Relaxed structures from a DFT study of interstitial H in amorphous InGaZnO4 of low density (4.75 g/cm³)

They can include metastable forms and reference structures, such as a clean host or a free molecule. Learned potentials proposed many of the starting structures, and made any amorphous part.

A periodic cell (Ga24HIn24O96Zn24, charge +1), relaxed in HSE06:
169
Lattice="13.7735 0 0 0 13.7735 0 0 0 13.7735" pbc="T T T"
O 8.639 8.358 0.027
O 11.836 0.345 0.051
Ga 13.212 1.547 0.114
O 3.486 9.649 0.167
O 2.557 6.976 0.444
O 5.749 7.701 0.445
O 8.575 2.195 0.461
O 9.995 5.378 0.465
O 5.511 2.707 0.596
Ga 1.892 10.707 0.641
Zn 12.038 12.29 0.63
In 10.561 8.944 0.69
Zn 4.739 0.96 0.804
Ga 2.552 5.176 0.837
O 3.028 0.199 0.978
Ga 7.492 7.214 0.983
O 6.767 10.778 0.984
Zn 6.927 12.636 1.053
O 12.457 4.934 1.251
O 7.329 5.37 1.395
In 4.058 7.742 1.679
O 13.322 2.092 1.855
Zn 5.642 4.157 1.866
O 8.597 13.297 1.914
O 4.064 5.271 1.952
Ga 10.954 5.771 1.995
O 5.981 0.292 2.176
O 1.499 4.55 2.228
In 7.848 1.397 2.272
Ga 13.564 3.882 2.295
O 11.041 7.564 2.256
O 9.832 10.088 2.329
O 2.333 11.317 2.318
Zn 7.671 9.989 2.453
O 11.731 12.693 2.483
O 7.669 8.023 2.683
O 4.847 9.447 2.897
In 2.38 13.514 2.858
Zn 12.708 0.483 2.984
In 9.862 12.075 3.049
O 7.083 3.147 3.07
Zn 8.137 4.806 3.161
O 10.052 4.93 3.384
Ga 3.74 10.828 3.352
O 3.211 7.396 3.515
Zn 10.092 8.531 3.533
O 3.656 1.372 3.679
In 2.683 5.435 3.745
Ga 5.179 0.32 3.834
O 0.634 13.759 3.783
O 12.962 4.145 3.988
O 4.092 12.565 3.974
O 8.029 11.051 4.082
O 9.507 2.107 4.336
In 11.078 3.531 4.534
O 7.021 5.809 4.472
Ga 7.553 7.518 4.465
O 6.739 0.57 4.744
O 3.986 4.122 4.724
O 12.132 1.264 4.778
In 4.396 8.528 4.789
Zn 7.624 2.372 4.888
O 9.718 12.957 4.976
Ga 3.227 2.482 5.106
O 9.12 8.263 5.082
O 3.317 10.248 5.098
Zn 7.741 12.767 5.086
Ga 10.444 0.776 5.313
O 1.453 5.753 5.395
O 1.428 2.572 5.486
O 6.472 8.611 5.623
In 0.329 0.767 5.686
In 5.62 4.9 5.712
In 0.185 4.229 5.902
In 8.192 9.992 5.901
Zn 3.16 11.918 5.951
O 4.417 6.96 6.114
O 6.793 3.306 6.218
O 11.885 3.867 6.435
O 1.873 13.321 6.414
O 4.062 1.642 6.497
Zn 2.686 6.337 6.729
O 7.328 11.781 6.729
O 10.277 1.438 7.057
Zn 5.773 2.096 7.255
O 4.267 12.688 7.396
Ga 3.123 0.392 7.475
O 13.33 1.502 7.549
In 5.851 7.63 7.512
Ga 11.746 2.44 7.612
O 5.964 5.442 7.675
O 9.243 9.848 7.66
O 6.835 0.576 7.817
O 3.306 4.761 7.766
Ga 6.037 12.697 7.776
Zn 8.713 0.812 7.974
O 0.465 4.282 8.084
O 7.676 7.297 8.373
O 2.082 7.103 8.497
Zn 0.962 2.318 8.64
In 8.496 11.36 8.812
O 4.949 8.818 8.921
O 2.481 1.196 8.962
O 5.529 2.901 9.048
Ga 4.678 4.548 9.033
Ga 1.893 5.215 8.995
Ga 7.328 5.579 8.963
Zn 8.985 8.5 9.021
O 12.392 7.203 9.089
O 9.516 13.056 9.059
O 11.57 3.301 9.288
In 12.575 5.166 9.345
O 6.484 11.745 9.25
O 8.835 4.807 9.521
Zn 3.419 8.034 9.725
O 8.421 1.703 9.795
In 0.485 7.886 9.766
Ga 6.554 1.837 10.126
O 5.853 5.616 10.121
Zn 9.67 3.205 10.207
O 3.139 4.494 10.226
In 6.04 10.011 10.248
O 8.189 9.934 10.336
O 0.619 5.711 10.36
O 5.47 0.371 10.47
Zn 3.555 1.033 10.525
Ga 9.478 0.252 10.565
O 0.564 2.88 10.607
H 0.562 3.862 10.636
O 9.557 7.698 10.709
O 1.999 8.914 10.702
Zn 12.489 2.267 10.87
O 11.023 1.117 10.975
O 13.024 9.143 11.038
Zn 9.257 5.793 11.139
In 11.555 7.684 11.053
O 11.414 5.564 11.218
O 3.702 7.06 11.534
O 6.701 2.659 11.82
Ga 3.169 5.305 11.83
O 6.321 8.586 11.803
Ga 5.091 12.932 11.844
O 3.262 13.266 11.834
Zn 8.335 8.696 11.911
O 5.32 11.124 11.864
O 3.661 2.281 12.005
In 5.841 6.554 12.005
O 9.795 3.483 12.187
O 8.867 0.113 12.261
Zn 1.824 2.722 12.27
O 7.775 5.863 12.419
Ga 5.114 3.147 12.634
In 2.37 8.347 12.65
O 12.392 2.819 12.806
O 4.74 4.933 12.772
Zn 7.359 1.151 12.887
Ga 12.989 9.469 12.864
O 0.954 1.172 12.968
In 10.319 1.501 13.004
O 1.967 4.528 13.001
In 11.565 4.684 13.078
O 11.833 7.97 13.127
Ga 2.09 13.498 13.213
O 5.98 13.624 13.331
In 5.575 9.784 13.461
In 8.335 4.236 13.595
O 0.831 9.337 13.705
O 11.779 10.578 13.697
O 1.024 12.121 13.703

A periodic cell (Ga24HIn24O96Zn24, charge -1), relaxed in r2SCAN:
169
Lattice="13.7735 0 0 0 13.7735 0 0 0 13.7735" pbc="T T T"
O 8.65 8.466 0.009
O 3.491 9.785 0.084
O 0.901 12.201 0.134
Ga 13.204 1.752 0.234
H 0.247 3.261 0.181
O 12.059 0.211 0.386
O 8.608 2.185 0.429
O 2.574 7.071 0.372
O 5.74 7.765 0.401
O 5.378 2.795 0.601
O 9.851 5.413 0.6
Ga 1.898 10.741 0.627
Ga 2.569 5.236 0.704
In 10.6 8.957 0.679
Ga 7.52 7.144 0.797
Zn 12.6 12.166 0.754
Zn 4.715 1.012 0.851
O 2.975 0.273 0.991
O 6.782 10.875 0.989
Zn 6.999 12.729 1.005
O 12.335 4.892 1.349
O 7.237 5.35 1.473
In 4.083 7.705 1.665
O 8.771 13.357 1.773
Zn 5.594 4.183 1.928
O 4.053 5.37 1.905
O 13.163 2.043 2.091
O 1.504 4.62 2.139
Ga 10.889 5.77 2.095
O 6.087 0.367 2.173
Ga 13.591 3.857 2.239
In 8.009 1.439 2.34
O 11.06 7.571 2.282
O 9.803 10.071 2.298
O 2.364 11.339 2.308
Zn 7.686 9.966 2.386
O 7.693 7.993 2.585
O 11.916 12.429 2.621
O 4.885 9.466 2.835
In 2.364 13.541 2.878
Zn 12.672 0.372 2.975
In 9.944 12.05 2.988
O 7.061 3.147 3.078
Zn 8.103 4.821 3.213
Ga 3.805 10.871 3.302
O 10.016 4.901 3.495
O 3.156 7.454 3.502
Zn 10.024 8.507 3.492
O 3.684 1.394 3.679
In 2.627 5.463 3.683
Ga 5.229 0.368 3.811
O 0.622 13.706 3.839
O 4.153 12.603 3.934
O 13.041 4.212 3.985
O 8.026 11.05 4.04
O 9.448 2.04 4.227
Ga 7.507 7.539 4.378
In 11.188 3.437 4.461
O 6.938 5.842 4.464
O 3.973 4.139 4.626
In 4.404 8.572 4.735
O 6.747 0.575 4.804
O 12.08 1.263 4.776
Zn 7.603 2.413 4.901
O 9.715 12.927 4.937
Zn 7.739 12.747 5.038
Ga 3.229 2.513 5.101
O 9.088 8.24 5.056
O 3.365 10.321 5.064
Ga 10.39 0.763 5.306
O 1.428 2.593 5.45
O 1.457 5.769 5.396
O 6.475 8.689 5.549
In 0.32 0.802 5.703
In 5.514 4.957 5.748
In 8.241 9.999 5.886
Zn 3.215 12.003 5.901
In 0.189 4.242 5.954
O 4.449 7.015 6.068
O 6.73 3.354 6.189
O 11.914 3.801 6.419
O 1.909 13.361 6.417
O 4.04 1.708 6.535
Zn 2.708 6.418 6.645
O 7.361 11.793 6.726
O 10.21 1.479 7.024
Zn 5.772 2.118 7.255
O 4.3 12.738 7.384
Ga 3.126 0.435 7.517
In 5.885 7.752 7.451
O 13.309 1.493 7.571
O 3.559 4.835 7.62
O 6.101 5.585 7.639
O 9.347 9.889 7.648
Ga 11.709 2.439 7.658
O 6.833 0.62 7.847
Ga 6.069 12.73 7.769
Zn 8.69 0.904 8.02
O 0.659 4.239 8.15
O 7.727 7.522 8.335
O 2.194 7.134 8.39
O 4.977 8.964 8.84
In 8.554 11.407 8.777
Zn 0.849 2.22 8.854
Ga 2.137 5.182 8.872
Ga 7.444 5.789 8.904
O 2.448 1.169 9.027
O 5.687 2.995 9.006
Ga 4.874 4.648 9.01
Zn 9.111 8.562 9.084
O 9.469 13.158 9.083
O 12.635 6.792 9.238
O 6.546 11.822 9.269
O 11.479 3.138 9.373
O 8.912 5.005 9.476
Zn 3.45 8.157 9.621
In 13.094 4.766 9.849
In 0.583 7.83 9.756
O 8.416 1.79 9.896
O 3.355 4.431 10.118
O 6.007 5.734 10.125
Ga 6.518 1.916 10.201
Zn 9.655 3.366 10.154
In 6.102 10.067 10.238
O 8.293 9.971 10.339
O 5.378 0.474 10.523
O 1.212 5.846 10.492
Ga 9.393 0.292 10.646
O 0.216 2.888 10.621
O 2.032 9.063 10.585
Zn 3.421 1.085 10.654
O 9.607 7.608 10.759
Zn 12.334 2.018 11.024
O 13.013 9.011 10.992
In 11.648 7.396 11.071
O 11.045 0.692 11.239
Zn 8.973 5.812 11.285
O 3.682 7.151 11.388
O 12.025 5.398 11.511
Ga 2.868 5.426 11.59
O 6.343 8.647 11.77
O 5.368 11.201 11.849
O 6.537 2.771 11.89
Zn 8.38 8.738 11.903
Ga 5.034 12.991 11.88
O 3.184 13.235 11.908
O 9.544 4.054 12.014
In 5.68 6.622 12.022
O 3.396 2.305 12.126
O 8.671 0.066 12.319
Zn 1.466 2.84 12.272
In 2.416 8.451 12.553
Ga 4.863 3.242 12.651
O 4.49 5.027 12.708
O 7.598 6.096 12.717
O 0.743 1.091 12.826
Ga 12.972 9.407 12.8
Zn 7.265 1.277 12.932
O 1.857 4.645 12.916
O 11.771 2.539 12.996
O 11.82 7.933 13.126
In 11.404 4.555 13.225
Ga 1.971 13.586 13.248
In 10.34 0.928 13.317
O 5.917 13.695 13.365
In 5.605 9.85 13.455
O 0.856 9.405 13.602
In 8.215 4.238 13.66
O 11.891 10.563 13.738

A periodic cell (Ga24HIn24O96Zn24, charge -1), relaxed in HSE06:
169
Lattice="13.7735 0 0 0 13.7735 0 0 0 13.7735" pbc="T T T"
O 8.67 8.462 0.009
O 3.48 9.815 0.049
H 0.218 3.278 0.082
O 0.893 12.186 0.113
Ga 13.202 1.752 0.219
O 12.037 0.23 0.377
O 8.592 2.196 0.405
O 2.567 7.1 0.4
O 5.73 7.774 0.415
O 5.37 2.785 0.577
O 9.889 5.396 0.605
Ga 1.884 10.736 0.621
Ga 2.512 5.271 0.738
In 10.61 8.967 0.681
Zn 12.579 12.18 0.743
Zn 4.688 1.004 0.813
Ga 7.51 7.166 0.792
O 2.95 0.266 0.992
O 6.77 10.852 0.98
Zn 6.972 12.706 0.99
O 12.345 4.883 1.372
O 7.249 5.357 1.449
In 4.089 7.679 1.683
O 8.724 13.359 1.807
Zn 5.593 4.209 1.851
O 4.026 5.362 1.899
O 6.032 0.349 2.147
O 13.238 2.039 2.07
Ga 10.908 5.786 2.1
O 1.471 4.642 2.171
In 7.919 1.427 2.272
Ga 13.572 3.851 2.295
O 11.077 7.586 2.279
O 9.832 10.094 2.297
O 2.332 11.334 2.304
Zn 7.725 9.976 2.373
O 7.688 8.002 2.577
O 11.908 12.464 2.61
O 4.827 9.458 2.843
In 2.364 13.544 2.878
Zn 12.707 0.387 3.014
In 9.951 12.078 2.992
O 7.101 3.142 3.051
Zn 8.11 4.833 3.197
Ga 3.753 10.861 3.313
O 10.021 4.954 3.508
O 3.181 7.418 3.519
Zn 10.075 8.543 3.506
O 3.678 1.385 3.703
In 2.614 5.454 3.708
Ga 5.212 0.348 3.802
O 4.127 12.591 3.928
O 0.654 13.704 3.869
O 13.014 4.19 4.029
O 8.061 11.049 4.041
O 9.513 2.11 4.328
O 6.944 5.856 4.448
Ga 7.518 7.552 4.367
In 11.146 3.509 4.536
O 6.76 0.567 4.739
O 3.951 4.144 4.658
In 4.395 8.574 4.741
O 12.127 1.236 4.816
Zn 7.626 2.4 4.878
O 9.728 12.968 4.921
O 9.094 8.253 5.041
Zn 7.763 12.752 5.038
Ga 3.224 2.505 5.123
O 3.335 10.303 5.073
Ga 10.433 0.781 5.336
O 1.445 5.756 5.411
O 1.424 2.585 5.477
O 6.477 8.685 5.542
In 0.325 0.791 5.732
In 5.53 4.962 5.716
In 8.238 9.997 5.875
Zn 3.179 11.973 5.935
In 0.193 4.23 5.987
O 6.699 3.337 6.137
O 4.445 7.033 6.076
O 11.92 3.81 6.465
O 1.886 13.337 6.462
O 4.025 1.693 6.554
Zn 2.703 6.427 6.655
O 7.358 11.785 6.709
O 10.244 1.447 7.071
Zn 5.774 2.113 7.24
In 5.888 7.745 7.444
O 4.3 12.725 7.385
Ga 3.121 0.415 7.534
O 13.319 1.499 7.594
O 3.544 4.861 7.642
O 6.098 5.578 7.605
O 9.342 9.889 7.629
Ga 11.721 2.434 7.691
O 6.839 0.604 7.816
Ga 6.072 12.715 7.758
Zn 8.7 0.873 8.037
O 0.662 4.252 8.175
O 7.741 7.498 8.283
O 2.175 7.151 8.398
In 8.552 11.381 8.77
Zn 0.857 2.221 8.878
Ga 2.135 5.2 8.894
Ga 7.443 5.775 8.86
O 5 8.935 8.857
O 2.447 1.152 9.038
O 5.699 3.001 8.988
Ga 4.87 4.648 8.999
Zn 9.113 8.54 9.057
O 9.456 13.12 9.104
O 6.55 11.786 9.241
O 12.643 6.788 9.262
O 11.481 3.145 9.395
O 8.891 4.987 9.462
Zn 3.44 8.167 9.624
In 0.58 7.833 9.765
O 8.41 1.763 9.903
In 13.11 4.775 9.875
O 3.366 4.452 10.124
O 6.008 5.761 10.081
Ga 6.505 1.901 10.178
Zn 9.641 3.357 10.151
In 6.109 10.056 10.242
O 8.286 9.945 10.316
O 5.374 0.456 10.507
O 1.225 5.861 10.507
O 0.214 2.901 10.633
O 2.022 9.054 10.601
Ga 9.396 0.27 10.652
Zn 3.413 1.067 10.669
O 9.626 7.601 10.744
Zn 12.327 2.026 11.022
O 13.003 9.016 10.985
In 11.655 7.399 11.08
O 11.041 0.691 11.231
Zn 8.976 5.809 11.261
O 3.693 7.168 11.411
O 12.057 5.415 11.539
Ga 2.902 5.438 11.603
O 6.351 8.648 11.783
O 5.38 11.192 11.84
O 6.516 2.747 11.857
Zn 8.392 8.724 11.897
Ga 5.034 12.978 11.867
O 3.19 13.226 11.922
O 9.558 4.071 12.009
In 5.702 6.622 11.985
O 3.387 2.312 12.12
O 8.686 0.061 12.326
Zn 1.453 2.853 12.299
Ga 4.862 3.24 12.627
In 2.418 8.458 12.561
O 4.542 5.029 12.669
O 7.606 6.104 12.706
O 0.739 1.077 12.825
Ga 12.969 9.42 12.79
Zn 7.265 1.277 12.899
O 1.9 4.666 12.931
O 11.751 2.544 12.997
O 11.816 7.953 13.121
In 11.44 4.557 13.235
Ga 1.956 13.572 13.245
In 10.342 0.943 13.294
O 5.919 13.69 13.344
In 5.586 9.844 13.451
O 0.848 9.399 13.595
In 8.26 4.263 13.657
O 11.881 10.569 13.724

A periodic cell (Ga24HIn24O96Zn24, charge -1), relaxed in r2SCAN:
169
Lattice="13.7735 0 0 0 13.7735 0 0 0 13.7735" pbc="T T T"
O 3.412 9.852 0.025
O 8.599 8.403 0.064
O 0.849 12.274 0.076
Ga 13.126 1.533 0.189
O 11.923 0.146 0.289
O 2.575 7.017 0.282
O 8.61 2.224 0.405
O 5.399 2.821 0.544
O 5.665 7.768 0.5
O 9.909 5.376 0.584
Ga 1.823 10.778 0.553
Ga 2.566 5.192 0.673
In 10.554 8.929 0.678
Zn 12.519 12.124 0.761
Zn 4.712 1.06 0.871
Ga 7.416 7.205 0.928
O 3.001 0.256 0.992
Zn 6.952 12.724 1.008
O 6.692 10.872 1.114
O 12.458 4.891 1.271
O 7.276 5.381 1.466
In 4 7.576 1.746
O 4.083 5.343 1.839
O 8.748 13.352 1.759
O 13.335 2.102 1.915
Zn 5.638 4.173 1.914
Ga 11 5.766 2.036
O 6.084 0.394 2.166
O 1.593 4.571 2.159
In 8.005 1.437 2.324
Ga 13.664 3.917 2.293
O 11.089 7.566 2.271
O 9.815 10.076 2.306
O 2.247 11.336 2.263
Zn 7.702 9.977 2.452
O 11.896 12.514 2.598
O 7.655 8.019 2.673
O 4.643 9.298 2.874
In 2.372 13.492 2.873
Zn 12.707 0.436 2.966
O 7.092 3.174 3.039
H 2.567 7.351 2.988
In 9.925 12.066 2.989
Zn 8.245 4.792 3.142
Ga 3.65 10.784 3.269
O 10.156 4.851 3.403
Zn 10.092 8.516 3.51
O 3.665 1.274 3.688
In 2.844 5.475 3.719
Ga 5.229 0.272 3.8
O 4.17 12.497 3.848
O 0.62 13.761 3.815
O 13.086 4.203 3.997
O 8.049 11.056 4.084
O 9.435 2.05 4.195
O 4.61 6.565 4.412
In 11.218 3.448 4.486
O 4.051 3.947 4.541
Ga 7.593 7.497 4.465
O 7.434 5.731 4.619
O 12.071 1.309 4.711
O 6.746 0.55 4.784
Zn 7.591 2.405 4.88
In 4.468 8.584 4.887
O 9.729 12.937 4.937
O 3.206 10.28 4.998
Ga 3.232 2.429 5.086
O 9.173 8.295 5.076
Zn 7.748 12.74 5.085
Ga 10.382 0.787 5.266
O 1.569 5.805 5.366
O 1.438 2.572 5.484
In 5.646 4.994 5.466
O 6.534 8.624 5.608
In 0.328 0.792 5.706
In 0.276 4.291 5.935
In 8.25 9.981 5.934
Zn 3.173 11.898 5.926
O 6.733 3.362 6.165
O 11.969 3.817 6.408
O 1.892 13.305 6.395
O 4.027 1.638 6.535
Zn 2.73 6.623 6.643
O 3.93 8.072 6.783
O 7.358 11.781 6.765
O 10.206 1.495 6.989
Zn 5.745 2.142 7.202
O 5.955 5.677 7.437
O 4.288 12.665 7.385
Ga 3.117 0.365 7.498
O 13.285 1.456 7.555
Ga 11.713 2.448 7.622
O 3.433 4.979 7.595
In 5.793 7.855 7.595
O 9.337 9.877 7.708
O 6.798 0.629 7.822
Ga 6.06 12.718 7.803
Zn 8.665 0.894 7.967
O 0.61 4.25 8.127
O 7.703 7.483 8.273
O 1.984 7.166 8.439
Ga 7.338 5.726 8.703
Zn 0.863 2.242 8.771
In 8.557 11.393 8.834
O 5.6 3.033 8.949
Ga 4.742 4.679 8.918
Ga 2.041 5.271 8.863
O 2.415 1.127 8.988
Zn 9.028 8.529 9.107
O 5.011 9.006 9.123
O 9.466 13.17 9.068
O 12.537 6.81 9.218
O 11.461 3.169 9.325
O 6.571 11.87 9.332
O 8.757 4.912 9.379
Zn 3.328 8.256 9.527
O 8.359 1.802 9.828
In 13.037 4.794 9.783
In 0.474 7.865 9.783
O 5.908 5.773 9.964
Ga 6.467 1.953 10.13
Zn 9.623 3.346 10.092
O 3.24 4.436 10.087
O 8.289 9.952 10.405
In 6.121 10.146 10.388
O 5.372 0.478 10.502
O 0.214 2.866 10.549
O 1.1 5.849 10.537
Ga 9.31 0.322 10.61
Zn 3.436 1.061 10.578
O 1.934 9.103 10.597
O 9.514 7.537 10.757
Zn 12.31 2.077 10.952
O 12.876 9.041 10.965
In 11.552 7.385 11.05
O 10.93 0.867 11.212
Zn 8.823 5.733 11.156
O 3.601 7.145 11.323
O 12.005 5.397 11.465
Ga 2.759 5.437 11.58
O 6.516 2.804 11.819
In 5.607 6.62 11.905
O 6.306 8.65 11.885
Zn 8.319 8.633 11.946
Ga 5.024 13.035 11.906
O 3.164 13.255 11.888
Zn 1.55 2.836 12.03
O 9.554 4.02 11.969
O 5.405 11.262 11.984
O 3.431 2.28 12.056
O 8.611 0.101 12.285
In 2.397 8.459 12.528
Ga 4.857 3.27 12.596
O 7.506 6.03 12.597
O 4.411 5.035 12.653
Ga 12.912 9.387 12.778
O 0.825 1.254 12.942
Zn 7.216 1.334 12.902
O 1.778 4.545 12.93
O 11.935 2.58 12.988
O 11.762 7.906 13.112
In 11.411 4.569 13.172
In 10.256 1.04 13.257
Ga 1.998 13.632 13.255
O 5.906 13.746 13.378
In 8.221 4.298 13.617
O 0.796 9.415 13.566
In 5.534 9.836 13.557
O 11.836 10.536 13.735

A periodic cell (Ga24HIn24O96Zn24, charge -1), relaxed in HSE06:
169
Lattice="13.7735 0 0 0 13.7735 0 0 0 13.7735" pbc="T T T"
O 3.402 9.881 0.006
O 8.61 8.371 0.081
O 0.847 12.267 0.066
Ga 13.117 1.529 0.195
O 11.9 0.158 0.259
O 2.582 7.036 0.308
O 8.612 2.254 0.366
O 5.405 2.817 0.502
O 9.951 5.363 0.579
O 5.67 7.809 0.573
Ga 1.808 10.775 0.564
Ga 2.529 5.218 0.702
In 10.552 8.94 0.688
Zn 12.493 12.138 0.747
Zn 4.7 1.057 0.834
O 2.983 0.263 0.994
Ga 7.404 7.264 1.008
Zn 6.939 12.719 0.998
O 6.692 10.864 1.108
O 12.478 4.902 1.279
O 7.3 5.415 1.431
Zn 5.657 4.198 1.828
O 4.072 5.332 1.832
In 4.004 7.55 1.783
O 8.723 13.363 1.792
O 13.331 2.101 1.913
Ga 11.024 5.784 2.036
O 6.07 0.411 2.136
O 1.577 4.579 2.178
In 7.97 1.449 2.255
Ga 13.656 3.909 2.31
O 11.085 7.584 2.275
O 9.832 10.107 2.312
O 2.208 11.326 2.278
Zn 7.715 10.014 2.469
O 11.892 12.543 2.587
O 7.67 8.056 2.721
O 4.579 9.292 2.899
In 2.385 13.491 2.874
Zn 12.737 0.439 3.009
O 7.135 3.183 2.993
H 2.536 7.319 2.994
In 9.936 12.097 2.996
Zn 8.267 4.81 3.122
Ga 3.607 10.787 3.295
O 10.177 4.879 3.402
Zn 10.123 8.562 3.531
O 3.669 1.272 3.704
In 2.826 5.481 3.736
Ga 5.229 0.268 3.774
O 4.175 12.499 3.772
O 0.657 13.77 3.843
O 13.081 4.179 4.014
O 8.072 11.06 4.107
O 9.487 2.096 4.246
O 4.606 6.576 4.383
In 11.207 3.476 4.511
Ga 7.621 7.508 4.502
O 4.01 3.964 4.573
O 7.433 5.743 4.59
O 6.749 0.547 4.746
O 12.102 1.296 4.75
Zn 7.608 2.399 4.839
In 4.482 8.586 4.894
O 9.737 12.969 4.927
O 3.209 10.286 5.03
Ga 3.226 2.424 5.096
O 9.193 8.316 5.094
Zn 7.759 12.749 5.095
Ga 10.408 0.803 5.288
In 5.646 4.998 5.422
O 1.547 5.807 5.374
O 1.435 2.564 5.515
O 6.542 8.624 5.624
In 0.331 0.786 5.733
In 0.277 4.285 5.947
In 8.247 9.991 5.945
Zn 3.095 11.833 6.042
O 6.698 3.348 6.097
O 11.971 3.819 6.418
O 4.011 1.617 6.539
O 1.857 13.276 6.458
Zn 2.698 6.645 6.656
O 3.939 8.07 6.772
O 7.35 11.783 6.764
O 10.222 1.472 7.022
Zn 5.75 2.127 7.166
O 5.958 5.675 7.377
O 4.274 12.651 7.418
Ga 3.109 0.356 7.515
O 13.287 1.462 7.571
Ga 11.72 2.451 7.633
O 3.419 5.01 7.61
In 5.783 7.832 7.604
O 9.325 9.88 7.712
O 6.792 0.612 7.827
Ga 6.054 12.699 7.815
Zn 8.674 0.852 7.985
O 0.608 4.269 8.138
O 7.697 7.46 8.254
O 1.971 7.19 8.452
Ga 7.33 5.697 8.641
Zn 0.863 2.249 8.787
O 5.6 3.023 8.916
Ga 4.724 4.657 8.903
Ga 2.035 5.292 8.876
In 8.548 11.36 8.863
O 2.41 1.123 8.996
Zn 9.024 8.503 9.091
O 5.02 8.976 9.139
O 9.456 13.125 9.097
O 12.545 6.817 9.239
O 11.473 3.186 9.327
O 8.738 4.871 9.317
O 6.565 11.82 9.322
Zn 3.319 8.267 9.552
O 8.354 1.769 9.825
In 13.049 4.81 9.794
In 0.473 7.873 9.799
O 5.891 5.782 9.891
Ga 6.45 1.914 10.083
Zn 9.614 3.324 10.069
O 3.237 4.446 10.085
O 8.27 9.911 10.407
In 6.12 10.115 10.404
O 5.362 0.441 10.481
O 1.112 5.864 10.543
Ga 9.315 0.304 10.618
Zn 3.428 1.029 10.587
O 0.219 2.886 10.56
O 1.923 9.097 10.627
O 9.537 7.521 10.741
Zn 12.313 2.095 10.946
O 12.874 9.042 10.975
Zn 8.846 5.707 11.08
In 11.562 7.391 11.064
O 10.923 0.892 11.196
O 3.605 7.155 11.348
O 12.052 5.42 11.49
Ga 2.782 5.444 11.584
O 6.493 2.765 11.761
In 5.626 6.596 11.834
O 9.591 4.027 11.943
O 6.294 8.626 11.912
Ga 5.022 13.012 11.898
O 3.165 13.242 11.905
O 3.428 2.278 12.04
Zn 8.309 8.566 11.953
O 5.412 11.242 11.984
Zn 1.552 2.842 12.05
O 8.632 0.103 12.295
O 7.513 5.988 12.489
Ga 4.862 3.264 12.556
O 4.454 5.032 12.601
In 2.401 8.465 12.55
Ga 12.907 9.394 12.785
Zn 7.216 1.338 12.867
O 1.814 4.558 12.939
O 0.821 1.256 12.957
O 11.94 2.591 12.994
O 11.748 7.926 13.115
In 10.262 1.081 13.228
In 11.447 4.579 13.172
Ga 1.987 13.626 13.259
O 5.91 13.74 13.354
In 8.27 4.349 13.583
O 0.789 9.409 13.575
In 5.517 9.832 13.568
O 11.823 10.538 13.733
